Relaxed structures from a DFT study of these cases:
- an O vacancy near the interface of amorphous SiO2 on amorphous InGaZnO4
- an O vacancy with added H near the interface of amorphous SiO2 on amorphous InGaZnO4

They can include metastable forms and reference structures, such as a clean host or a free molecule. Learned potentials proposed many of the starting structures, and made any amorphous part.

A periodic cell (Ga20HIn20O149Si35Zn20, charge +1), relaxed in r2SCAN:
245
Lattice="11 0 0 0 11 0 0 0 26.3236" pbc="T T T"
O 4.761 10.314 0.04
Si 9.323 10.105 0.123
O 7.632 9.992 0.196
O 6.725 1.914 0.395
O 9.776 0.571 0.48
O 1.555 7.492 0.513
Zn 8.842 2.171 0.583
O 4.648 3.769 0.553
Zn 0.456 5.796 0.565
Ga 6.28 0.179 0.723
O 2.158 2.526 0.708
O 2.116 10.448 0.803
In 5.41 5.816 0.91
O 9.552 6.033 0.986
O 6.651 7.486 1.143
O 10.008 9.048 1.179
Zn 3.01 3.889 1.95
In 8.637 7.581 1.893
Ga 0.916 8.73 1.895
In 1.891 1.02 2.178
O 9.053 3.242 2.176
O 1.065 4.744 2.184
O 6.045 10.798 2.487
O 4.308 5.42 2.667
Zn 4.607 9.389 2.688
O 2.711 8.466 2.832
Ga 10.693 3.624 2.855
O 10.966 7.487 3.094
O 0.732 10.263 3.127
O 6.007 2.854 3.167
O 3.503 10.941 3.329
O 0.47 2.041 3.35
O 3.147 2.553 3.425
Zn 7.863 2.489 3.451
Zn 3.664 6.999 3.736
O 8.166 8.55 3.676
Ga 5.55 4.522 3.777
Zn 7.402 10.291 3.844
O 7.014 5.634 3.913
Zn 0.816 5.912 3.871
In 5.031 1.215 3.993
Ga 2.239 9.851 4.147
O 8.553 0.832 4.219
O 5.135 8.233 4.255
O 10.361 4.541 4.499
In 10.634 0.605 4.638
In 9.96 8.164 4.799
O 2.414 6.146 4.938
Zn 6.833 7.411 4.855
Ga 2.535 2.214 5.14
O 6.173 10.903 5.277
O 1.738 0.562 5.393
O 4.76 4.587 5.446
In 8.4 4.948 5.372
O 7.288 3.159 5.592
O 2.627 9.013 5.708
O 10.575 9.838 5.766
O 4.237 1.891 5.898
O 8.582 6.964 5.867
Zn 5.042 9.319 5.954
O 0.188 6.998 6.138
In 7.904 1.221 6.335
O 10.099 1.85 6.306
O 1.854 3.551 6.278
Zn 10.853 3.646 6.298
Ga 3.147 4.973 6.277
Ga 1.901 7.514 6.499
Ga 5.636 3.507 6.716
O 6.203 7.938 6.947
In 1.961 10.477 7.24
O 9.446 4.769 7.298
O 3.018 6.379 7.445
Ga 10.009 6.611 7.535
O 8.158 10.497 7.485
Ga 4.481 0.963 7.617
O 6.112 1.824 7.597
Zn 10.024 9.813 7.626
O 4.244 10.137 7.554
O 6.576 4.906 7.668
O 3.989 3.883 7.896
Ga 7.519 8.81 7.879
O 2.728 1.237 8.2
O 1.58 8.611 8.2
Zn 10.341 1.643 8.32
Zn 5.661 6.592 8.343
O 9.214 8.111 8.307
O 8.472 2.216 8.448
Ga 2.376 3.01 8.427
O 0.292 10.972 8.489
Ga 7.961 4.022 8.58
O 0.548 3.214 8.768
O 0.354 6.138 8.841
Ga 6.792 1.48 9.374
In 2.291 6.952 9.392
O 4.36 7.608 9.498
O 6.837 9.078 9.595
O 5.016 0.704 9.682
Ga 10.777 4.627 9.678
In 4.755 9.604 9.681
Zn 4.81 4.069 9.802
O 6.603 3.298 9.929
O 8.947 4.85 9.936
Zn 0.912 9.63 9.977
O 3.104 3.01 10.243
O 6.324 6.126 10.429
O 3.471 5.541 10.582
O 7.648 0.712 10.816
O 2.855 10.077 10.751
In 8.335 9.714 10.851
O 10.318 10.303 10.927
In 3.155 1.095 10.962
O 1.371 7.99 11.119
Ga 7.949 5.8 11.208
Ga 4.798 6.712 11.29
O 0.492 4.891 11.388
O 9.761 2.489 11.489
Zn 2.355 4.236 11.526
O 9.068 7.237 11.654
In 7.721 2.624 11.801
Ga 10.592 0.884 11.866
O 1.293 1.544 12.005
O 4.809 8.457 12.059
In 0.166 6.807 12.307
O 5.711 2.475 12.372
O 7.624 4.607 12.583
Zn 10.427 3.878 12.703
In 2.75 8.908 12.7
O 7.625 9.457 12.817
O 3.61 1.049 13.051
O 4.576 5.721 13.057
O 2.157 6.849 13.406
Zn 8.46 7.797 13.402
Si 5.106 1.481 13.546
O 2.476 4.167 13.463
Ga 5.815 9.14 13.534
O 9.948 10.984 13.472
O 5.96 0.093 13.645
O 10.057 5.609 13.727
Zn 7.916 0.178 13.836
O 1.402 10.051 13.813
In 5.921 4.173 13.866
Si 3.136 5.627 13.888
In 1.942 2.079 13.989
O 8.253 2.071 14.049
O 10.427 8.313 14.013
O 10.869 2.722 14.175
Si 10.899 9.961 14.288
O 6.856 7.69 14.469
O 4.149 9.151 14.505
O 5.054 2.489 14.784
H 10.684 7.8 14.805
Si 9.486 2.551 15.021
Si 9.454 5.536 15.271
O 6.377 5.216 15.504
O 3.472 5.674 15.462
O 9.082 4.003 15.616
Si 7.206 6.556 15.642
O 10.444 10.057 15.839
O 2.062 1.869 15.956
Si 4.135 9.639 16.075
O 10.746 5.981 16.177
O 5.408 10.62 16.234
O 9.78 1.56 16.259
O 7.917 10.816 16.44
O 2.791 10.396 16.533
Si 9.51 0.049 16.738
Si 3.549 5.156 17.004
O 4.419 8.401 17.047
Si 2.472 0.891 17.14
O 4.241 3.716 17.07
O 6.819 7.217 17.078
Si 6.513 0.218 17.227
O 6.28 1.813 17.375
O 1.989 5.116 17.491
Si 0.468 5.668 17.605
Si 4.906 2.525 17.921
Si 5.401 7.415 17.864
O 3.78 1.363 17.992
O 4.485 6.083 17.962
O 1.267 0.8 18.215
O 0.504 7.127 18.303
O 9.861 10.797 18.278
O 10.553 4.641 18.463
O 6.501 10.53 18.688
Si 10.928 0.735 19.09
O 10.137 2.138 19.23
O 5.845 8.05 19.298
O 5.317 3.107 19.382
O 2.599 8.152 19.582
Si 10.35 3.648 19.73
Si 1.139 7.466 19.736
Si 5.925 9.585 19.867
O 4.393 9.946 20.268
O 3.131 4.112 20.394
O 0.273 0.127 20.536
O 0.178 8.494 20.525
O 0.669 3.59 20.648
Si 4.705 3.883 20.644
O 1.316 6.101 20.566
O 9.115 4.147 20.674
Si 3.358 8.852 20.838
O 5.318 5.372 20.859
Si 1.781 4.649 21.074
O 6.766 9.777 21.226
Si 0.647 9.801 21.373
O 4.067 7.669 21.71
O 2.233 9.647 21.691
O 4.941 3.022 21.994
Si 5.043 6.425 22.059
Si 8.823 3.997 22.261
O 6.499 6.997 22.422
O 7.523 3.083 22.508
O 1.936 4.755 22.67
Si 6.789 10.387 22.749
O 6.099 0.851 22.814
O 10.887 9.85 22.777
O 8.932 8.072 22.851
Si 6.1 2.448 22.962
O 10.154 3.436 22.985
O 8.559 5.442 23.014
O 8.371 10.638 23.064
Si 7.877 6.918 23.22
O 4.392 5.584 23.316
Si 9.464 9.51 23.419
O 6.131 9.401 23.828
Si 2.94 5.078 23.881
O 5.767 2.881 24.495
Si 10.571 3.447 24.556
O 2.378 6.355 24.722
O 0.743 2.361 24.798
O 2.977 3.708 24.765
O 7.597 6.952 24.83
O 9.693 9.461 25.009
O 2.996 0.936 25.113
O 2.836 9.097 25.067
O 10.908 4.937 25.156
O 9.138 3.175 25.311
Si 2.251 2.383 25.41
In 8.712 5.279 25.616
In 6.2 8.479 25.628
Si 2.759 7.588 25.704
Si 3.159 10.489 25.882
Si 5.947 3.224 26.065
O 4.315 7.304 26.186
O 6.876 4.566 26.281

A periodic cell (Ga20HIn20O149Si35Zn20, charge +3), relaxed in HSE06:
245
Lattice="11 0 0 0 11 0 0 0 26.3236" pbc="T T T"
Si 9.304 10.058 0.061
O 4.699 10.287 0.103
O 7.611 9.957 0.179
O 9.785 0.511 0.41
O 6.735 1.891 0.489
Zn 8.877 2.105 0.502
Zn 0.454 5.809 0.517
O 1.561 7.479 0.516
O 4.646 3.731 0.613
Ga 6.252 0.141 0.696
O 2.133 2.487 0.72
O 2.053 10.398 0.815
In 5.387 5.78 0.902
O 9.556 6.021 1.005
O 6.663 7.418 1.105
O 10.003 9.023 1.127
In 8.63 7.584 1.847
Ga 0.905 8.773 1.839
Zn 3.004 3.873 1.937
O 9.121 3.26 2.047
In 1.857 1.011 2.162
O 1.087 4.772 2.162
O 5.991 10.84 2.471
Zn 4.535 9.455 2.623
O 4.298 5.459 2.681
Ga 10.712 3.664 2.804
O 2.66 8.503 2.83
O 10.958 7.55 3.089
O 0.673 10.293 3.139
Zn 7.827 2.539 3.192
O 5.991 2.921 3.24
O 3.442 10.979 3.347
O 0.492 2.095 3.354
O 3.139 2.562 3.415
O 8.136 8.588 3.599
Zn 3.639 7.045 3.712
Zn 7.417 10.364 3.74
Ga 5.527 4.59 3.807
Zn 0.829 5.971 3.789
O 6.981 5.71 3.903
In 4.97 1.277 3.975
O 8.511 0.964 4.087
Ga 2.189 9.867 4.129
O 5.078 8.322 4.215
O 10.34 4.616 4.428
In 10.573 0.668 4.569
Zn 6.814 7.514 4.75
In 9.932 8.242 4.742
O 2.372 6.218 4.964
Ga 2.425 2.214 5.088
O 6.219 0.017 5.209
In 8.417 5.039 5.285
O 1.608 0.579 5.424
O 4.734 4.651 5.481
O 7.294 3.333 5.674
O 2.523 9.094 5.722
O 10.027 10.013 5.692
O 8.601 7.023 5.845
Zn 5.062 9.491 5.85
O 4.096 1.868 5.868
In 7.87 1.311 6.165
O 10.038 1.931 6.225
O 1.781 3.603 6.174
Zn 10.807 3.722 6.208
Ga 3.073 4.954 6.242
O 0.174 7.223 6.177
Ga 1.928 7.554 6.487
Ga 5.669 3.63 6.741
O 6.193 8.091 6.807
O 9.42 4.882 7.283
In 1.961 10.553 7.264
O 6.082 1.905 7.45
O 3.131 6.431 7.41
Ga 9.938 6.748 7.472
O 4.215 10.241 7.472
Ga 4.436 1.079 7.583
Zn 9.845 10.005 7.589
O 7.848 10.738 7.718
O 6.458 5.036 7.76
Zn 5.244 6.665 7.775
O 3.924 3.935 7.917
Ga 7.404 8.889 7.919
Zn 10.395 1.751 8.22
O 2.716 1.29 8.332
O 9.137 8.266 8.278
O 1.69 8.678 8.268
O 0.232 0.009 8.423
O 8.529 2.305 8.38
Ga 7.955 4.093 8.484
Ga 2.409 3.071 8.578
O 0.587 3.301 8.801
O 0.344 6.257 8.794
Ga 6.969 1.238 9.019
O 4.429 7.684 9.325
In 2.288 6.994 9.408
O 5.092 0.742 9.575
Ga 10.808 4.752 9.641
In 4.716 9.707 9.558
O 6.783 8.975 9.666
O 6.628 3.212 9.75
Zn 4.931 4.162 9.837
O 8.965 4.774 9.94
Zn 0.97 9.624 9.969
O 3.171 3.127 10.371
O 7.746 0.597 10.567
O 3.53 5.732 10.678
O 2.893 10.153 10.734
In 8.421 9.634 10.764
In 3.209 1.157 10.935
O 6.276 5.804 10.86
Ga 4.931 6.96 10.976
O 10.413 10.223 10.988
O 1.463 7.959 11.182
In 7.82 2.538 11.302
Ga 8.026 5.714 11.276
O 0.501 4.948 11.39
O 9.817 2.271 11.644
Zn 2.418 4.443 11.63
O 9.07 7.136 11.705
Ga 10.746 0.739 11.991
O 4.778 8.483 12.022
O 1.382 1.558 12.185
In 0.2 6.879 12.435
O 6.096 2.376 12.452
Zn 10.218 3.901 12.517
O 8.108 4.319 12.546
In 2.754 8.836 12.748
O 7.653 9.502 12.706
O 3.79 1.171 13.004
Zn 8.519 7.898 13.44
Ga 5.825 9.23 13.412
Si 5.278 1.478 13.547
O 2.752 4.226 13.546
O 2.292 6.804 13.529
O 10.046 0.033 13.615
Zn 8.046 0.142 13.746
O 6.057 0.072 13.765
O 10.288 5.493 13.808
O 10.36 8.3 13.784
O 1.399 9.947 13.82
In 2.187 2.155 14.016
In 6.854 3.593 14.098
O 4.787 5.982 14.141
O 6.728 7.731 14.231
Si 3.152 5.649 14.276
Si 10.884 9.754 14.279
O 8.297 2.008 14.361
O 10.866 3.106 14.538
O 4.205 9.165 14.506
O 5.284 2.475 14.808
Si 10.44 4.664 15.146
Si 5.949 6.615 15.088
O 7.007 5.333 15.236
Si 9.518 2.428 15.314
O 9.103 3.953 15.831
O 10.39 9.838 15.833
O 3.007 5.562 15.868
O 2.101 2.225 15.983
H 7.54 5.207 16.033
Si 4.05 9.738 16.043
O 2.838 10.774 16.207
O 0.257 5.407 16.254
O 9.964 1.363 16.382
O 5.467 10.428 16.404
O 5.8 7.071 16.594
O 7.97 10.755 16.615
Si 9.583 10.826 16.817
Si 2.481 1.109 17.075
O 3.81 8.56 17.12
O 4.524 3.851 17.203
Si 6.548 0.159 17.337
Si 3.401 4.999 17.334
O 6.315 1.77 17.39
Si 0.556 5.31 17.848
Si 4.818 7.521 17.832
O 3.776 1.48 17.973
Si 5 2.524 18.012
O 1.992 4.578 18.008
O 1.28 0.866 18.111
O 4.041 6.177 18.236
O 0.571 6.846 18.339
O 10.027 10.579 18.326
O 10.414 4.444 18.568
O 6.481 10.621 18.849
O 5.712 8.137 19.03
Si 0.035 0.609 19.094
O 10.136 1.93 19.326
O 5.362 2.981 19.512
O 2.558 8.069 19.635
Si 10.287 3.441 19.842
Si 1.133 7.318 19.778
Si 5.827 9.557 19.869
O 4.299 9.879 20.302
O 3.127 3.947 20.518
O 0.151 8.359 20.52
O 0.526 10.981 20.474
O 1.339 5.976 20.635
O 0.636 3.476 20.705
O 9.018 3.911 20.726
Si 4.702 3.757 20.76
O 5.314 5.249 20.91
Si 3.325 8.741 20.901
Si 1.764 4.514 21.147
O 6.651 9.594 21.244
Si 0.658 9.655 21.375
O 4.109 7.565 21.687
O 2.199 9.425 21.824
O 4.928 2.921 22.11
Si 5.044 6.317 22.092
Si 8.773 3.85 22.323
O 6.492 6.889 22.457
O 7.504 2.926 22.642
O 1.892 4.651 22.74
O 10.8 9.816 22.703
Si 6.707 10.251 22.748
O 6.029 0.716 22.831
O 8.929 7.956 22.818
O 10.153 3.348 22.99
O 8.531 5.323 22.997
O 8.287 10.507 23.024
Si 6.073 2.301 23.055
Si 7.888 6.801 23.214
O 4.359 5.51 23.342
Si 9.41 9.413 23.369
O 6.051 9.296 23.849
Si 2.914 5.015 23.919
O 5.728 2.707 24.59
Si 10.565 3.422 24.552
O 2.365 6.305 24.746
O 0.723 2.335 24.822
O 2.975 3.662 24.82
O 7.634 6.871 24.825
O 9.644 9.389 24.958
O 2.95 0.884 25.137
O 2.819 9.059 25.076
O 10.881 4.91 25.151
O 9.119 3.166 25.283
Si 2.227 2.338 25.425
In 6.222 8.383 25.614
In 8.701 5.226 25.67
Si 2.757 7.551 25.703
Si 3.116 10.443 25.898
Si 5.933 3.168 26.12
O 4.309 7.263 26.183
O 6.841 4.524 26.274

A periodic cell (Ga20HIn20O149Si35Zn20, charge +1), relaxed in HSE06:
245
Lattice="11 0 0 0 11 0 0 0 26.3236" pbc="T T T"
O 6.882 4.547 0.035
O 4.74 10.312 0.046
Si 9.314 10.08 0.084
O 7.623 9.969 0.178
O 9.762 0.55 0.396
O 6.71 1.896 0.418
O 1.566 7.489 0.523
Zn 8.845 2.147 0.558
O 4.64 3.769 0.559
Zn 0.446 5.812 0.573
Ga 6.267 0.154 0.71
O 2.161 2.496 0.714
O 2.107 10.43 0.811
In 5.403 5.804 0.928
O 9.544 6.049 1.004
O 6.665 7.455 1.125
O 10.002 9.055 1.163
In 8.635 7.608 1.875
Ga 0.936 8.748 1.889
Zn 3.006 3.876 1.955
O 9.073 3.226 2.147
In 1.893 1.01 2.184
O 1.063 4.744 2.184
O 6.038 10.798 2.478
O 4.322 5.422 2.683
Zn 4.596 9.406 2.707
Ga 10.698 3.624 2.849
O 2.713 8.481 2.843
O 10.979 7.508 3.081
O 0.735 10.272 3.122
O 6 2.858 3.203
O 0.459 2.033 3.325
O 3.493 10.954 3.344
O 3.132 2.547 3.425
Zn 7.857 2.494 3.401
Zn 3.665 7.01 3.747
O 8.165 8.565 3.654
Ga 5.548 4.527 3.806
Zn 7.402 10.315 3.839
O 7.009 5.635 3.932
Zn 0.818 5.927 3.867
In 5.02 1.22 3.999
O 8.544 0.865 4.218
Ga 2.227 9.862 4.155
O 5.134 8.244 4.262
O 10.356 4.546 4.485
In 10.624 0.637 4.634
Zn 6.837 7.423 4.844
In 9.962 8.19 4.758
O 2.413 6.162 4.944
Ga 2.527 2.218 5.141
O 6.168 10.924 5.265
O 1.714 0.576 5.396
In 8.418 4.965 5.355
O 4.75 4.598 5.467
O 7.286 3.212 5.623
O 2.612 9.039 5.717
O 10.523 9.869 5.718
O 8.606 6.975 5.834
O 4.218 1.887 5.881
Zn 5.047 9.344 5.957
O 0.188 7.058 6.106
In 7.902 1.276 6.321
O 10.089 1.885 6.291
O 1.854 3.571 6.253
Zn 10.858 3.674 6.301
Ga 3.133 4.99 6.283
Ga 1.895 7.542 6.514
Ga 5.651 3.564 6.744
O 6.224 7.975 6.942
In 1.961 10.509 7.245
O 9.442 4.818 7.296
O 2.983 6.388 7.456
Ga 9.986 6.675 7.478
O 8.152 10.563 7.465
Ga 4.466 1.001 7.595
O 6.093 1.862 7.585
Zn 10.014 9.863 7.583
O 4.241 10.176 7.551
O 6.568 4.947 7.708
O 3.972 3.894 7.903
Ga 7.51 8.887 7.862
O 2.719 1.268 8.18
O 1.605 8.653 8.205
Zn 10.335 1.678 8.307
O 9.196 8.167 8.264
O 8.46 2.256 8.426
Ga 2.369 3.027 8.442
Zn 5.709 6.663 8.388
O 0.28 10.998 8.47
Ga 7.972 4.057 8.573
O 0.544 3.271 8.74
O 0.346 6.226 8.775
Ga 6.769 1.516 9.35
In 2.302 6.985 9.399
O 4.362 7.662 9.508
Ga 10.789 4.729 9.608
O 6.823 9.152 9.568
O 5 0.742 9.682
In 4.725 9.655 9.669
Zn 4.804 4.101 9.793
O 6.596 3.328 9.916
O 8.962 4.814 9.963
Zn 0.926 9.635 9.977
O 3.075 3.027 10.261
O 6.341 6.184 10.447
O 3.53 5.572 10.571
O 7.655 0.764 10.768
In 8.336 9.778 10.801
O 2.834 10.157 10.765
O 10.334 10.317 10.934
In 3.177 1.143 11.004
O 1.42 7.986 11.113
Ga 7.96 5.817 11.221
O 0.553 4.979 11.293
Ga 4.814 6.758 11.307
Zn 2.393 4.325 11.529
O 9.76 2.394 11.571
In 7.727 2.674 11.74
O 9.059 7.202 11.672
Ga 10.646 0.822 11.95
O 4.762 8.492 12.077
O 1.274 1.671 12.169
O 5.764 2.484 12.363
In 0.152 6.903 12.364
Zn 10.602 3.787 12.498
O 7.628 4.603 12.573
In 2.725 8.9 12.733
O 7.584 9.529 12.713
O 3.669 1.099 13.065
O 4.594 5.712 13.092
O 2.209 6.855 13.423
Zn 8.515 7.943 13.418
O 9.989 0.059 13.55
Si 5.172 1.538 13.549
O 2.461 4.196 13.475
Ga 5.786 9.206 13.523
O 5.982 0.138 13.73
Zn 7.957 0.18 13.732
O 10.269 5.448 13.656
O 10.379 8.351 13.739
O 1.381 10.055 13.781
In 6.01 4.261 13.921
Si 3.16 5.638 13.925
In 2.095 2.124 14.05
O 8.222 2.074 14.082
Si 10.864 9.818 14.222
O 6.799 7.812 14.369
O 10.801 3.107 14.472
O 4.136 9.196 14.533
O 5.08 2.583 14.754
Si 9.325 2.512 15.15
Si 10.356 4.697 15.055
O 6.47 5.392 15.496
O 3.457 5.614 15.513
O 9.028 4.022 15.719
Si 7.1 6.825 15.662
H 8.59 6.82 15.7
O 10.399 9.936 15.784
O 2.047 2.071 16.011
O 0.28 5.43 16.104
Si 4.072 9.697 16.089
O 9.755 1.454 16.259
O 5.415 10.56 16.324
O 2.776 10.588 16.423
O 7.924 10.707 16.552
Si 9.528 10.91 16.726
Si 3.681 5.103 17.041
O 6.59 7.544 17.008
Si 2.482 1.024 17.14
O 4.53 3.754 17.064
O 4.139 8.489 17.145
Si 6.532 0.152 17.298
O 6.353 1.758 17.404
O 2.22 4.879 17.718
Si 0.697 5.399 17.671
Si 5.234 7.555 17.883
O 3.805 1.448 17.978
Si 5.016 2.518 17.952
O 4.512 6.128 17.968
O 1.296 0.892 18.22
O 0.603 6.917 18.226
O 9.971 10.691 18.244
O 10.674 4.455 18.486
O 6.448 10.553 18.791
Si 10.969 0.661 19.082
O 10.114 2.013 19.304
O 5.726 8.093 19.334
O 5.368 3.049 19.441
O 2.595 8.062 19.591
Si 1.15 7.339 19.685
Si 10.381 3.521 19.778
Si 5.842 9.604 19.941
O 0.156 8.365 20.441
O 4.309 9.933 20.358
O 3.143 3.997 20.47
O 1.32 5.981 20.531
O 0.348 10.997 20.486
O 0.685 3.469 20.714
Si 4.721 3.811 20.693
O 9.137 4.07 20.671
O 5.306 5.31 20.884
Si 3.321 8.764 20.866
Si 1.786 4.555 21.106
Si 0.612 9.657 21.328
O 6.699 9.768 21.284
O 4.047 7.594 21.724
O 2.166 9.474 21.736
O 4.969 2.963 22.04
Si 5.024 6.362 22.076
Si 8.825 3.944 22.256
O 6.466 6.951 22.441
O 7.549 3.003 22.513
O 1.916 4.745 22.695
O 10.817 9.756 22.703
O 8.887 8.014 22.838
Si 6.755 10.351 22.807
O 6.085 0.816 22.929
Si 6.126 2.413 23.013
O 10.159 3.418 22.996
O 8.531 5.391 22.965
O 8.339 10.582 23.096
Si 7.854 6.848 23.211
O 4.377 5.532 23.335
Si 9.426 9.441 23.405
Si 2.926 5.046 23.901
O 6.097 9.35 23.863
O 5.807 2.905 24.526
Si 10.557 3.451 24.566
O 0.717 2.362 24.829
O 2.962 3.673 24.773
O 2.383 6.324 24.751
O 7.59 6.88 24.821
O 9.684 9.395 24.988
O 2.959 0.907 25.111
O 2.833 9.075 25.076
O 10.88 4.938 25.169
O 9.118 3.188 25.307
Si 2.23 2.356 25.419
In 6.206 8.427 25.634
In 8.701 5.263 25.665
Si 2.765 7.57 25.714
Si 3.145 10.469 25.887
Si 5.95 3.219 26.102
O 4.318 7.284 26.197

A periodic cell (Ga20In20O150Si35Zn20), relaxed in r2SCAN:
245
Lattice="11 0 0 0 11 0 0 0 26.3236" pbc="T T T"
O 7.611 9.97 0.147
Si 9.303 10.061 0.087
O 4.726 10.275 0.063
O 9.774 0.524 0.433
O 6.734 1.889 0.443
O 1.536 7.47 0.493
Zn 8.838 2.108 0.644
O 4.629 3.725 0.587
Zn 0.467 5.773 0.56
Ga 6.263 0.15 0.701
O 2.128 2.507 0.707
O 2.058 10.427 0.775
In 5.401 5.782 0.927
O 9.572 5.981 1.026
O 6.689 7.418 1.132
O 9.984 9.003 1.137
Zn 2.975 3.901 1.946
Ga 0.869 8.734 1.875
In 8.662 7.529 1.954
In 1.83 1.015 2.157
O 9.03 3.255 2.168
O 1.06 4.758 2.189
O 6.002 10.823 2.459
Zn 4.535 9.431 2.605
O 4.254 5.444 2.657
O 2.607 8.486 2.809
Ga 10.662 3.664 2.856
O 5.971 2.928 3.145
O 10.886 7.506 3.089
O 0.658 10.287 3.109
O 3.443 10.959 3.279
O 0.454 2.084 3.354
O 3.116 2.558 3.381
Zn 7.819 2.559 3.468
Zn 3.609 7.038 3.694
O 8.145 8.595 3.678
Ga 5.526 4.589 3.772
Zn 7.351 10.331 3.809
In 4.961 1.279 3.929
O 6.989 5.72 3.877
Zn 0.773 5.95 3.872
O 5.063 8.293 4.145
Ga 2.182 9.881 4.125
O 8.519 0.866 4.176
O 10.316 4.602 4.481
In 10.589 0.636 4.618
Zn 6.776 7.501 4.785
In 9.94 8.227 4.822
O 2.371 6.205 4.932
Ga 2.436 2.257 5.077
O 6.108 10.983 5.209
O 1.695 0.584 5.359
O 4.734 4.681 5.441
In 8.367 5.04 5.356
O 7.27 3.234 5.55
O 2.603 9.06 5.687
O 4.146 1.975 5.839
Zn 4.952 9.436 5.835
O 10.556 9.895 5.803
O 8.571 7.043 5.921
O 1.771 3.611 6.184
Ga 3.071 4.97 6.225
O 0.184 7.059 6.163
In 7.866 1.258 6.269
O 10.065 1.886 6.279
Zn 10.79 3.694 6.287
Ga 1.909 7.562 6.499
Ga 5.606 3.562 6.68
O 6.121 8.02 6.739
In 1.865 10.53 7.226
O 9.396 4.84 7.312
O 3.126 6.425 7.398
Ga 4.369 1.06 7.526
O 6.045 1.85 7.472
Ga 9.966 6.694 7.534
O 4.175 10.229 7.479
O 8.02 10.52 7.457
O 6.496 4.98 7.637
Zn 9.897 9.904 7.629
Zn 5.228 6.605 7.777
Ga 7.413 8.783 7.814
O 3.932 3.933 7.895
O 2.647 1.308 8.21
O 1.63 8.633 8.213
Zn 10.312 1.697 8.296
O 8.426 2.276 8.362
O 9.139 8.178 8.358
Ga 2.358 3.081 8.523
Ga 7.937 4.102 8.509
O 0.215 10.992 8.508
O 0.518 3.26 8.769
O 0.342 6.199 8.829
Ga 6.736 1.451 9.181
O 4.412 7.661 9.308
In 2.29 6.965 9.416
O 6.748 9.035 9.539
O 4.957 0.801 9.624
In 4.694 9.71 9.562
Ga 10.8 4.696 9.687
O 6.55 3.28 9.816
Zn 4.83 4.212 9.84
O 8.95 4.692 10.003
Zn 0.952 9.629 9.98
O 3.089 3.139 10.325
O 7.656 0.665 10.563
In 8.419 9.687 10.611
O 3.596 5.7 10.713
O 2.829 10.153 10.727
O 6.349 5.876 10.791
In 3.146 1.172 10.95
Ga 4.969 6.98 10.973
O 10.411 10.228 11.032
O 1.446 7.952 11.16
In 7.788 2.587 11.412
O 0.522 4.915 11.412
Ga 8.045 5.694 11.351
O 9.802 2.257 11.65
Zn 2.425 4.438 11.643
O 9.121 7.097 11.723
O 4.783 8.559 11.944
Ga 10.764 0.744 12.013
O 1.368 1.623 12.219
In 0.203 6.872 12.443
O 6.039 2.46 12.538
Zn 10.248 3.87 12.536
O 8.091 4.311 12.644
O 7.664 9.551 12.56
In 2.75 8.874 12.71
O 3.764 1.134 13.017
Zn 8.488 7.958 13.373
Ga 5.811 9.278 13.354
O 2.864 4.251 13.54
O 2.375 6.827 13.497
Zn 8.062 0.15 13.591
Si 5.243 1.478 13.578
O 6.079 0.091 13.729
O 10.064 0.062 13.664
O 10.346 5.452 13.805
O 10.341 8.308 13.782
O 1.398 9.951 13.845
In 2.217 2.217 14.05
O 4.913 6.045 14.105
Si 3.287 5.698 14.233
O 6.715 7.891 14.182
In 6.827 3.595 14.28
Si 10.881 9.748 14.29
O 8.283 1.954 14.36
O 10.893 3.057 14.513
O 4.17 9.244 14.47
O 5.194 2.383 14.895
Si 10.412 4.626 15.149
O 7.611 5.841 15.079
Si 6.145 6.627 15.082
Si 9.542 2.361 15.28
O 9.127 3.859 15.835
O 6.59 4.952 15.821
O 3.076 5.607 15.83
O 10.405 9.795 15.859
O 2.111 2.316 16.04
Si 4.04 9.783 16.009
O 0.268 5.367 16.243
O 2.834 10.839 16.197
O 9.993 1.321 16.385
O 5.46 10.472 16.394
O 5.853 7.294 16.515
O 7.985 10.72 16.683
Si 9.6 10.794 16.826
Si 2.509 1.166 17.085
O 3.787 8.631 17.126
O 4.534 3.862 17.203
Si 6.552 0.177 17.329
Si 3.457 5.051 17.295
O 6.366 1.796 17.378
Si 0.584 5.312 17.822
Si 4.866 7.592 17.753
O 3.821 1.493 17.988
Si 5.045 2.545 17.985
O 2.051 4.651 18.004
O 1.32 0.918 18.148
O 4.129 6.226 18.182
O 0.559 6.855 18.319
O 10.077 10.565 18.34
O 10.477 4.429 18.586
O 6.436 10.688 18.866
O 5.711 8.183 19.017
Si 0.064 0.615 19.098
O 10.141 1.918 19.363
O 5.41 2.994 19.499
O 2.557 8.057 19.635
Si 1.123 7.318 19.757
Si 10.322 3.436 19.856
Si 5.814 9.587 19.862
O 4.287 9.887 20.336
O 3.158 3.988 20.476
O 0.144 8.362 20.51
O 0.568 10.982 20.481
O 1.313 5.974 20.623
O 0.673 3.451 20.728
Si 4.73 3.766 20.732
O 9.061 3.929 20.749
O 5.362 5.247 20.916
Si 3.329 8.72 20.903
Si 1.79 4.522 21.127
O 6.657 9.602 21.235
Si 0.664 9.649 21.374
O 4.119 7.543 21.685
O 2.196 9.383 21.841
O 4.913 2.912 22.083
Si 5.078 6.314 22.098
Si 8.783 3.852 22.341
O 6.523 6.901 22.451
O 7.491 2.94 22.624
O 1.937 4.667 22.716
O 10.8 9.83 22.697
Si 6.705 10.244 22.747
O 6.028 0.715 22.819
O 8.953 7.961 22.836
Si 6.059 2.304 23.04
O 10.135 3.318 23.034
O 8.546 5.325 23.024
O 8.286 10.509 23.032
Si 7.904 6.811 23.242
O 4.404 5.502 23.352
Si 9.42 9.426 23.388
O 6.053 9.274 23.836
Si 2.941 5.025 23.915
O 5.702 2.716 24.564
Si 10.569 3.385 24.6
O 2.381 6.325 24.712
O 0.748 2.303 24.8
O 2.983 3.667 24.802
O 7.643 6.887 24.845
O 9.678 9.418 24.969
O 2.998 0.901 25.112
O 2.825 9.063 25.059
O 10.911 4.885 25.163
Si 2.248 2.34 25.422
O 9.144 3.124 25.368
In 8.709 5.213 25.692
Si 2.752 7.558 25.705
In 6.213 8.405 25.652
Si 3.133 10.452 25.884
Si 5.92 3.168 26.104
O 6.83 4.528 26.227
O 4.304 7.27 26.195
